Relaxed surfaces of ScHf4N4 (I4/m)

Miller indices refer to the conventional cell with roughly a = 7.2 Å, c = 4.5 Å. A slab's termination, or an adsorbate's site, needn't be the most stable one. Unless it was free, the lattice is the bulk crystal's, which may come from another functional.

A (001) slab (20 Hf, 20 N and 5 Sc atoms), relaxed in r2SCAN:
45
Lattice="7.1838 0 0 0 7.1838 0 0 0 23.9952" pbc="T T F"
N 4.99 0.734 7.432
N 0.734 2.194 7.432
N 6.45 4.99 7.432
N 2.194 6.45 7.432
Sc 0 0 7.543
Hf 2.784 1.336 7.598
Hf 5.848 2.784 7.598
Hf 1.336 4.4 7.598
Hf 4.4 5.848 7.598
Hf 4.979 0.766 9.755
N 2.878 1.421 9.753
Hf 0.766 2.205 9.755
N 5.762 2.878 9.753
Sc 3.592 3.592 9.766
N 1.421 4.306 9.753
Hf 6.418 4.979 9.755
N 4.306 5.762 9.753
Hf 2.205 6.418 9.755
Sc 0 0 11.998
N 5.01 0.729 11.998
Hf 2.8 1.352 11.998
N 0.729 2.174 11.998
Hf 5.832 2.8 11.998
Hf 1.352 4.384 11.998
N 6.454 5.01 11.998
Hf 4.384 5.832 11.998
N 2.174 6.454 11.998
Hf 4.979 0.766 14.24
N 2.878 1.421 14.242
Hf 0.766 2.205 14.24
N 5.762 2.878 14.242
Sc 3.592 3.592 14.229
N 1.421 4.306 14.242
Hf 6.418 4.979 14.24
N 4.306 5.762 14.242
Hf 2.205 6.418 14.24
Hf 2.784 1.336 16.397
Hf 5.848 2.784 16.397
Hf 1.336 4.4 16.397
Hf 4.4 5.848 16.397
Sc 0 0 16.452
N 4.99 0.734 16.563
N 0.734 2.194 16.563
N 6.45 4.99 16.563
N 2.194 6.45 16.563
